Relaxed crystal structures

ZrCO4 (I-42m), relaxed in r2SCAN+rVV10:
{"group": "I-42m", "cell": {"a": 4.499, "c": 5.442}, "sites": [["Zr", "2a", 0, 0, 0], ["C", "2b", 0, 0, 0.5], ["O", "8i", 0.1763, 0.1763, 0.3518]]}

ZrCO4 (I41/amd), relaxed in r2SCAN+rVV10:
{"group": "I4_1/amd", "origin": 2, "cell": {"a": 6.413, "c": 5.447}, "sites": [["Zr", "4a", 0, 0.75, 0.125], ["C", "4b", 0, 0.25, 0.375], ["O", "16h", 0, 0.0797, 0.2159]]}

ZrCO4 (C2/m), relaxed in r2SCAN+rVV10:
{"group": "C2/m", "cell": {"a": 12.768, "b": 4.002, "c": 6.02, "beta": 108.62}, "sites": [["Zr", "4i", 0.1416, 0, 0.9577], ["C", "4i", 0.1294, 0, 0.3959], ["O", "4i", 0.3209, 0, 0.0152], ["O", "4i", 0.2176, 0, 0.345], ["O", "4i", 0.0405, 0, 0.2034], ["O", "4i", 0.1192, 0, 0.5952]]}

ZrCO4 (C2), relaxed in r2SCAN+rVV10:
{"group": "C2", "cell": {"a": 5.095, "b": 5.085, "c": 73.603, "beta": 87.5}, "sites": [["Zr", "2a", 0, 0, 0], ["Zr", "4c", 0.4777, -0.0001, 0.0353], ["Zr", "4c", 0.9554, 0, 0.0707], ["Zr", "4c", 0.4331, 0, 0.106], ["Zr", "4c", 0.9107, 0.0003, 0.1413], ["Zr", "4c", 0.3914, 0.0007, 0.1764], ["Zr", "4c", 0.887, -0.0053, 0.2114], ["O", "4c", 0.2366, 0.25, 0.0212], ["O", "4c", 0.2411, 0.75, 0.0141], ["O", "4c", 0.2142, 0.2501, 0.0565], ["O", "4c", 0.2187, 0.75, 0.0495], ["O", "4c", 0.1921, 0.25, 0.0918], ["O", "4c", 0.1965, 0.75, 0.0848], ["O", "4c", 0.1701, 0.2497, 0.127], ["O", "4c", 0.1744, 0.7498, 0.1202], ["O", "4c", 0.1462, 0.2501, 0.162], ["O", "4c", 0.1508, 0.7494, 0.1557], ["O", "4c", 0.1201, 0.2649, 0.1966], ["O", "4c", 0.1237, 0.7582, 0.1911], ["O", "4c", 0.1733, 0.2052, 0.2299], ["O", "4c", 0.1736, 0.7818, 0.2263], ["C", "4c", 0.2389, 0.9887, 0.2385], ["O", "4c", 0.3255, 0.9539, 0.2528], ["C", "4c", 0.6343, -0.044, 0.2842], ["O", "4c", 0.4511, -0.0439, 0.2942], ["O", "4c", 0.8173, -0.0442, 0.2743], ["C", "4c", 0.1086, -0.0439, 0.3274], ["O", "4c", 0.2814, -0.0439, 0.3372], ["O", "4c", 0.9358, -0.0439, 0.3176], ["C", "4c", 0.5813, -0.0438, 0.3705], ["O", "4c", 0.3961, -0.0438, 0.3803], ["O", "4c", 0.7665, -0.0438, 0.3608], ["C", "4c", 0.0541, -0.0438, 0.4137], ["O", "4c", 0.227, -0.0438, 0.4234], ["O", "4c", 0.8812, -0.0438, 0.4039], ["C", "4c", 0.527, -0.0438, 0.4568], ["O", "4c", 0.3418, -0.0438, 0.4666], ["O", "4c", 0.7123, -0.0438, 0.4471], ["C", "2b", 0, -0.0438, 0.5], ["O", "4c", 0.8271, -0.0438, 0.4902]]}

ZrCO4 (P-1), relaxed in r2SCAN+rVV10:
{"group": "P-1", "cell": {"a": 32.374, "b": 5.205, "c": 5.346, "alpha": 90.05, "beta": 95.89, "gamma": 90.39}, "sites": [["Zr", "2i", 0.9644, 0.0404, 0.223], ["Zr", "2i", 0.9651, 0.4552, 0.7239], ["Zr", "2i", 0.8775, 0.9537, 0.8309], ["Zr", "2i", 0.8779, 0.5416, 0.3412], ["Zr", "2i", 0.8053, 0.0374, 0.2569], ["Zr", "2i", 0.8075, 0.4414, 0.799], ["O", "2i", 0.9917, 0.7564, 0.4801], ["O", "2i", 0.9923, 0.7432, 0.9802], ["O", "2i", 0.9317, 0.3228, 0.3783], ["O", "2i", 0.9315, 0.1691, 0.8732], ["O", "2i", 0.9111, 0.6684, 0.6868], ["O", "2i", 0.9107, 0.8223, 0.1818], ["O", "2i", 0.8477, 0.2417, 0.5824], ["O", "2i", 0.8524, 0.2491, 0.088], ["O", "2i", 0.8355, 0.7584, 0.5341], ["O", "2i", 0.8341, 0.7384, 1.0386], ["O", "2i", 0.777, 0.1634, 0.9347], ["O", "2i", 0.7747, 0.3643, 0.4093], ["O", "2i", 0.7536, 0.6647, 0.6484], ["O", "2i", 0.7566, 0.7472, 0.2389], ["C", "2i", 0.7593, 0.5976, 0.4265], ["C", "2i", 0.6723, 0.5054, 0.1103], ["O", "2i", 0.6914, 0.3823, -0.0158], ["O", "2i", 0.6538, 0.63, 0.2402], ["C", "2i", 0.6772, 0.0136, 0.618], ["O", "2i", 0.6958, 0.1369, 0.4873], ["O", "2i", 0.6584, -0.1107, 0.7473], ["C", "2i", 0.5878, 0.0054, 0.0543], ["O", "2i", 0.6078, 0.1287, 0.2023], ["O", "2i", 0.5678, -0.1179, 0.9063], ["C", "2i", 0.5868, 0.5055, 0.5531], ["O", "2i", 0.6074, 0.3855, 0.6993], ["O", "2i", 0.5662, 0.6256, 0.407], ["C", "1e", 0.5, 0.5, 0], ["O", "2i", 0.5208, 0.3798, 0.8807], ["C", "1f", 0.5, 0, 0.5], ["O", "2i", 0.5203, 0.1232, 0.3786]]}

ZrCO4 (P21/m), relaxed in r2SCAN+rVV10:
{"group": "P2_1/m", "cell": {"a": 6.034, "b": 3.519, "c": 7.157, "beta": 109.26}, "sites": [["Zr", "2e", 0.847, 0.25, 0.7955], ["C", "2e", 0.2885, 0.25, 0.6209], ["O", "2e", 0.1473, 0.25, 0.0601], ["O", "2e", 0.0953, 0.25, 0.657], ["O", "2e", 0.4813, 0.25, 0.7605], ["O", "2e", 0.2821, 0.25, 0.4367]]}

ZrCO4 (P-1), relaxed in r2SCAN+rVV10:
{"group": "P-1", "cell": {"a": 6.728, "b": 6.897, "c": 7.345, "alpha": 103.37, "beta": 110.5, "gamma": 89.92}, "sites": [["Zr", "2i", 0.8567, 0.0744, 0.7877], ["Zr", "2i", 0.8626, 0.5692, 0.7866], ["O", "2i", 0.1219, 0.1447, 0.0597], ["O", "2i", 0.157, 0.6363, 0.0639], ["C", "2i", 0.4563, 0.776, 0.6087], ["O", "2i", 0.5318, 0.9587, 0.6851], ["O", "2i", 0.5347, 0.6309, 0.6827], ["O", "2i", 0.2904, 0.7359, 0.444], ["C", "2i", 0.1166, 0.2723, 0.5983], ["O", "2i", 0.1025, 0.4542, 0.6772], ["O", "2i", 0.0998, 0.1325, 0.6798], ["O", "2i", 0.15, 0.2294, 0.4302]]}

ZrCO4 (Pnma), relaxed in r2SCAN+rVV10:
{"group": "Pnma", "cell": {"a": 15.268, "b": 3.293, "c": 6.255}, "sites": [["Zr", "4c", 0.1276, 0.25, 0.7409], ["C", "4c", 0.0628, 0.25, 0.2507], ["O", "4c", 0.304, 0.25, 0.2496], ["O", "4c", 0.0908, 0.25, 0.0604], ["O", "4c", 0.1152, 0.25, 0.4062], ["O", "4c", 0.9782, 0.25, 0.2857]]}

ZrCO4 (C2), relaxed in r2SCAN+rVV10:
{"group": "C2", "cell": {"a": 5.064, "b": 5.089, "c": 75.751, "beta": 89.42}, "sites": [["Zr", "2a", 0, 0, 0], ["Zr", "4c", 0.4948, 0, 0.0344], ["Zr", "4c", 0.9896, 0, 0.0688], ["Zr", "4c", 0.4844, 0, 0.1032], ["Zr", "4c", 0.9792, 0, 0.1376], ["Zr", "4c", 0.474, 0.0002, 0.1722], ["Zr", "4c", 0.9705, 0.9991, 0.2071], ["O", "4c", 0.2469, 0.25, 0.0207], ["O", "4c", 0.2479, 0.75, 0.0137], ["O", "4c", 0.2417, 0.25, 0.0551], ["O", "4c", 0.2428, 0.75, 0.048], ["O", "4c", 0.2365, 0.25, 0.0895], ["O", "4c", 0.2376, 0.75, 0.0824], ["O", "4c", 0.2313, 0.25, 0.1241], ["O", "4c", 0.2324, 0.75, 0.1167], ["O", "4c", 0.2259, 0.2501, 0.159], ["O", "4c", 0.2271, 0.75, 0.151], ["O", "4c", 0.2205, 0.2508, 0.1947], ["O", "4c", 0.2211, 0.7511, 0.1851], ["O", "4c", 0.2215, 0.7542, 0.2195], ["C", "4c", 0.5293, 0.7855, 0.2478], ["O", "4c", 0.3606, 0.7997, 0.2582], ["O", "4c", 0.707, 0.7661, 0.238], ["C", "4c", 1.0326, 0.7985, 0.2901], ["O", "4c", 0.211, 0.7983, 0.2996], ["O", "4c", 0.8542, 0.7988, 0.2806], ["C", "4c", 0.5258, 0.7983, 0.3321], ["O", "4c", 0.344, 0.7982, 0.3415], ["O", "4c", 0.7075, 0.7983, 0.3226], ["C", "4c", 1.0193, 0.7981, 0.374], ["O", "4c", 0.1982, 0.7981, 0.3835], ["O", "4c", 0.8404, 0.7981, 0.3646], ["C", "4c", 0.5129, 0.798, 0.416], ["O", "4c", 0.3311, 0.798, 0.4255], ["O", "4c", 0.6946, 0.798, 0.4066], ["C", "4c", 1.0064, 0.798, 0.458], ["O", "4c", 0.1853, 0.798, 0.4675], ["O", "4c", 0.8275, 0.798, 0.4486], ["C", "2b", 0, 0.2979, 0.5], ["O", "4c", 0.6817, 0.7979, 0.4905]]}

ZrCO4 (Pbcm), relaxed in r2SCAN+rVV10:
{"group": "Pbcm", "cell": {"a": 8.37, "b": 3.932, "c": 9.126}, "sites": [["Zr", "4c", 0.1635, 0.25, 0], ["O", "4c", 0.9087, 0.25, 0], ["O", "4d", 0.1638, 0.2171, 0.25], ["C", "4d", 0.3049, 0.3794, 0.25], ["O", "8e", 0.3628, 0.4478, 0.1261]]}

ZrCO4 (Pnma), relaxed in r2SCAN+rVV10:
{"group": "Pnma", "cell": {"a": 13.847, "b": 3.534, "c": 6.219}, "sites": [["Zr", "4c", 0.1044, 0.25, 0.035], ["C", "4c", 0.188, 0.25, 0.536], ["O", "4c", 0.1402, 0.25, 0.3642], ["O", "4c", 0.1441, 0.25, 0.7162], ["O", "4c", 0.282, 0.25, 0.5338], ["O", "4c", 0.4612, 0.25, 0.6005]]}

ZrCO4 (C2), no spin, relaxed in r2SCAN+rVV10:
{"group": "C2", "cell": {"a": 5.05, "b": 5.084, "c": 29.532, "beta": 88.52}, "sites": [["Zr", "2a", 0, 0, 0], ["Zr", "4c", 0.4866, 0.0001, 0.0891], ["Zr", "4c", 0.9749, -0.001, 0.1788], ["O", "4c", 0.2416, 0.2501, 0.0553], ["O", "4c", 0.2449, 0.75, 0.0339], ["O", "4c", 0.228, 0.2505, 0.1468], ["O", "4c", 0.2309, 0.7508, 0.1221], ["O", "4c", 0.2232, 0.754, 0.2106], ["C", "4c", 0.5236, 0.7845, 0.2835], ["O", "4c", 0.3514, 0.7978, 0.31], ["O", "4c", 0.7045, 0.766, 0.2583], ["C", "4c", 0.0165, 0.7967, 0.3922], ["O", "4c", 0.1932, 0.7965, 0.4166], ["O", "4c", 0.8399, 0.797, 0.3678], ["C", "2b", 0, 0.2965, 0.5], ["O", "4c", 0.6844, 0.7965, 0.4757]]}

ZrCO4 (P-1), relaxed in r2SCAN+rVV10:
{"group": "P-1", "cell": {"a": 5.069, "b": 5.264, "c": 34.347, "alpha": 89.28, "beta": 98.95, "gamma": 89.76}, "sites": [["Zr", "2i", 0.2781, 0.0389, 0.0324], ["Zr", "2i", 0.725, 0.5366, 0.0443], ["Zr", "2i", 0.2837, 0.4524, 0.1094], ["Zr", "2i", 0.7294, 0.9474, 0.1209], ["Zr", "2i", 0.2757, 0.0416, 0.1864], ["Zr", "2i", 0.7486, 0.5163, 0.1964], ["O", "2i", 0.5538, 0.2594, 0.0028], ["O", "2i", 0.9219, 0.8502, 0.0263], ["O", "2i", 0.083, 0.3494, 0.0503], ["O", "2i", 0.4496, 0.754, 0.0741], ["O", "2i", 0.559, 0.234, 0.0796], ["O", "2i", 0.9254, 0.6381, 0.1028], ["O", "2i", 0.0905, 0.1345, 0.1266], ["O", "2i", 0.4602, 0.7266, 0.1514], ["O", "2i", 0.5652, 0.2486, 0.1563], ["O", "2i", 0.9407, 0.8328, 0.1785], ["O", "2i", 0.1003, 0.3564, 0.2], ["O", "2i", 0.5545, 0.7983, 0.2295], ["O", "2i", 0.6191, 0.2085, 0.2327], ["O", "2i", 0.9543, 0.9394, 0.2586], ["C", "2i", 0.7286, 0.9846, 0.2428], ["C", "2i", 0.3188, 0.0117, 0.3269], ["O", "2i", 0.4685, 0.0936, 0.3078], ["O", "2i", 0.1712, 0.9288, 0.3463], ["C", "2i", 0.8213, 0.5163, 0.324], ["O", "2i", 0.9642, 0.4376, 0.3037], ["O", "2i", 0.677, 0.5956, 0.3441], ["C", "2i", 0.9073, 0.0062, 0.4136], ["O", "2i", 0.7266, 0.1002, 0.3936], ["O", "2i", 0.0879, 0.912, 0.4335], ["C", "2i", 0.4065, 0.5083, 0.4126], ["O", "2i", 0.2264, 0.4183, 0.3926], ["O", "2i", 0.5865, 0.5984, 0.4326], ["C", "1f", 0.5, 0, 0.5], ["O", "2i", 0.6361, 0.0962, 0.48], ["C", "1g", 0, 0.5, 0.5], ["O", "2i", 0.1363, 0.407, 0.4799]]}

ZrCO4 (P21/c), relaxed in r2SCAN:
{"group": "P2_1/c", "cell": {"a": 5.939, "b": 3.997, "c": 12.758, "beta": 107.88}, "sites": [["Zr", "4e", 0.0448, 0.0503, 0.3586], ["C", "4e", 0.3875, 0.6115, 0.1189], ["O", "4e", 0.008, 0.5567, 0.3156], ["O", "4e", 0.1916, 0.6446, 0.0332], ["O", "4e", 0.3446, 0.5611, 0.2081], ["O", "4e", 0.4117, 0.1302, 0.394]]}

ZrCO4 (Pbca), relaxed in r2SCAN+rVV10:
{"group": "Pbca", "cell": {"a": 6.774, "b": 10.892, "c": 6.894}, "sites": [["Zr", "8c", 0.1451, 0.0547, 0.1727], ["C", "8c", 0.0077, 0.6728, 0.926], ["O", "8c", 0.0525, 0.6166, 0.0902], ["O", "8c", 0.0738, 0.6305, 0.7698], ["O", "8c", 0.1047, 0.2348, 0.0663], ["O", "8c", 0.1623, 0.5349, 0.4103]]}
